Relaxed structures: P-6m2 WN(10-10) on P63/mmc NiSb(10-11)

3 cells of WN(10-10) on 1 of NiSb(10-11), with [1-21-3] along [1-210]; the film is strained by +0.9% and −3.5% in the plane and +1.6% along its normal. The learned potential PET-MAD placed the film on the substrate, for up to three pairs of terminations. DFT then relaxed up to 6 Å on each side of the interface, with the rest of the substrate held and the rest of the film rigid, and the same atoms of each slab alone.

The interface (15 N, 10 Ni, 10 Sb and 15 W atoms), relaxed in r2SCAN+rVV10:
50
Lattice="3.9148 0 0 -1.9574 6.1253 0 0 0 38.4" pbc="T T F"
Sb 1.954 5.315 6.658
Ni 1.955 0.815 7.123
Sb -0.002 2.404 7.115
Ni -0.005 4.741 8.334
Sb 1.956 0.947 9.561
Ni -0.002 2.616 9.74
Sb 1.955 4.325 9.942
Ni -0.001 0.496 11.18
Sb 0 2.809 12.331
Ni 1.957 4.497 12.567
Sb 1.957 0.059 12.802
Ni 1.957 2.372 13.979
Sb 1.979 4.686 15.186
Ni 1.977 0.263 15.423
Sb 0.017 1.952 15.599
Ni 0.037 4.251 16.804
Sb 1.997 0.43 18.035
Ni 0.024 2.108 18.11
Sb 1.992 3.792 18.437
Ni 0.068 0.052 19.644
N 1.047 1.148 21.119
N 1.087 5.292 21.132
N -0.885 3.215 21.179
W 3.016 1.192 21.884
W 1.067 3.206 21.906
W -0.881 5.244 21.88
N 0.093 0.156 23.55
N 2.043 2.203 23.572
N 0.112 4.227 23.571
W 2.051 0.152 24.351
W 0.095 2.195 24.372
W 2.058 4.238 24.368
N 1.074 1.173 26.012
N -0.883 3.215 26.012
N 1.074 5.257 26.012
W 3.033 1.177 26.86
W 1.075 3.219 26.86
W -0.882 5.261 26.86
N 0.095 0.153 28.503
N 2.053 2.195 28.503
N 0.095 4.237 28.503
W 2.052 0.155 29.367
W 0.095 2.197 29.367
W 2.052 4.239 29.367
N 1.071 1.175 31.026
N -0.886 3.217 31.026
N 1.071 5.258 31.026
W 3.028 1.177 31.767
W 1.071 3.219 31.767
W -0.886 5.261 31.767

The slab of P63/mmc NiSb(10-11) alone (10 Ni and 10 Sb atoms), relaxed in r2SCAN+rVV10:
20
Lattice="3.9148 0 0 -1.9574 6.1253 0 0 0 25.92" pbc="T T F"
Sb 1.954 5.315 6.659
Ni 1.955 0.815 7.123
Sb -0.002 2.404 7.116
Ni -0.005 4.741 8.335
Sb 1.956 0.947 9.561
Ni -0.002 2.616 9.741
Sb 1.955 4.325 9.943
Ni -0.001 0.496 11.181
Sb 0 2.809 12.332
Ni 1.957 4.497 12.567
Sb 1.957 0.059 12.803
Ni 1.957 2.372 13.979
Sb 1.959 4.667 15.201
Ni 1.96 0.237 15.409
Sb 0.003 1.938 15.575
Ni 0.002 4.222 16.802
Sb 1.968 0.433 18.006
Ni 0.006 2.083 18.076
Sb 1.961 3.654 18.56
Ni 1.97 5.977 19.279

The strained slab of P-6m2 WN(10-10) alone (15 N and 15 W atoms), relaxed in r2SCAN+rVV10:
30
Lattice="3.9148 0 0 -1.9574 6.1253 0 0 0 24" pbc="T T F"
N 1.122 1.224 6.683
N -0.835 3.266 6.683
N 1.122 5.308 6.683
W 3.079 1.224 7.411
W 1.122 3.266 7.411
W -0.836 5.308 7.411
N 0.143 0.203 9.078
N 2.1 2.244 9.078
N 0.143 4.286 9.078
W 2.101 0.202 9.883
W 0.143 2.243 9.883
W 2.101 4.285 9.883
N 1.121 1.222 11.533
N -0.837 3.264 11.533
N 1.121 5.305 11.533
W 3.079 1.226 12.381
W 1.122 3.267 12.381
W -0.835 5.309 12.381
N 0.142 0.202 14.024
N 2.099 2.244 14.024
N 0.142 4.285 14.024
W 2.099 0.204 14.889
W 0.142 2.246 14.889
W 2.099 4.287 14.889
N 1.118 1.223 16.547
N -0.84 3.265 16.547
N 1.118 5.307 16.547
W 3.075 1.226 17.288
W 1.118 3.268 17.288
W -0.84 5.309 17.288

The interface (15 N, 10 Ni, 10 Sb and 15 W atoms), relaxed in r2SCAN+rVV10:
50
Lattice="3.9148 0 0 -1.9574 6.1253 0 0 0 40.32" pbc="T T F"
Ni 1.956 3.012 7.447
Sb 1.956 5.324 8.161
Ni 1.957 0.762 8.62
Sb -0.002 2.412 8.736
Ni -0.005 4.76 9.916
Sb 1.957 0.933 11.134
Ni 0 2.634 11.322
Sb 1.956 4.324 11.532
Ni 0 0.496 12.73
Sb 0 2.809 13.906
Ni 1.957 4.497 14.142
Sb 1.957 0.059 14.377
Ni 1.955 2.385 15.524
Sb 1.958 4.682 16.767
Ni 1.963 0.25 16.973
Sb 0.002 1.925 17.136
Ni -0.002 4.272 18.424
Sb 1.951 0.427 19.619
Ni -0.01 2.028 19.587
Sb 1.95 3.646 19.973
N 1.944 1.969 22.38
N -0.015 4.027 22.367
N 1.94 6.087 22.368
W 1.942 4.035 23.002
W -0.015 1.985 23.065
W -0.015 6.068 23.064
N 0.967 0.963 24.748
N 2.915 3.016 24.727
N 0.966 5.048 24.729
W 2.921 0.964 25.545
W 0.963 3.01 25.534
W -0.993 5.047 25.537
N 1.941 1.986 27.185
N -0.016 4.027 27.185
N 1.941 6.069 27.185
W -0.015 1.989 28.033
W 1.943 4.031 28.033
W -0.015 6.073 28.033
N 0.963 0.966 29.676
N 2.92 3.007 29.676
N 0.963 5.049 29.676
W 2.92 0.968 30.541
W 0.962 3.01 30.541
W -0.995 5.051 30.541
N 1.938 1.987 32.199
N -0.019 4.029 32.199
N 1.938 6.071 32.199
W -0.019 1.989 32.94
W 1.938 4.031 32.94
W -0.019 6.073 32.94

The slab of P63/mmc NiSb(10-11) alone (10 Ni and 10 Sb atoms), relaxed in r2SCAN+rVV10:
20
Lattice="3.9148 0 0 -1.9574 6.1253 0 0 0 25.92" pbc="T T F"
Ni 1.956 3.012 6.66
Sb 1.956 5.324 7.374
Ni 1.957 0.762 7.833
Sb -0.002 2.412 7.949
Ni -0.005 4.76 9.129
Sb 1.957 0.933 10.348
Ni 0 2.634 10.534
Sb 1.956 4.324 10.745
Ni 0 0.496 11.943
Sb 0 2.809 13.12
Ni 1.957 4.497 13.355
Sb 1.957 0.059 13.59
Ni 1.958 2.386 14.735
Sb 1.958 4.665 16.011
Ni 1.96 0.246 16.194
Sb 0.002 1.928 16.347
Ni 0 4.237 17.632
Sb 1.946 0.409 18.833
Ni -0.01 1.992 18.784
Sb 1.954 3.587 19.263
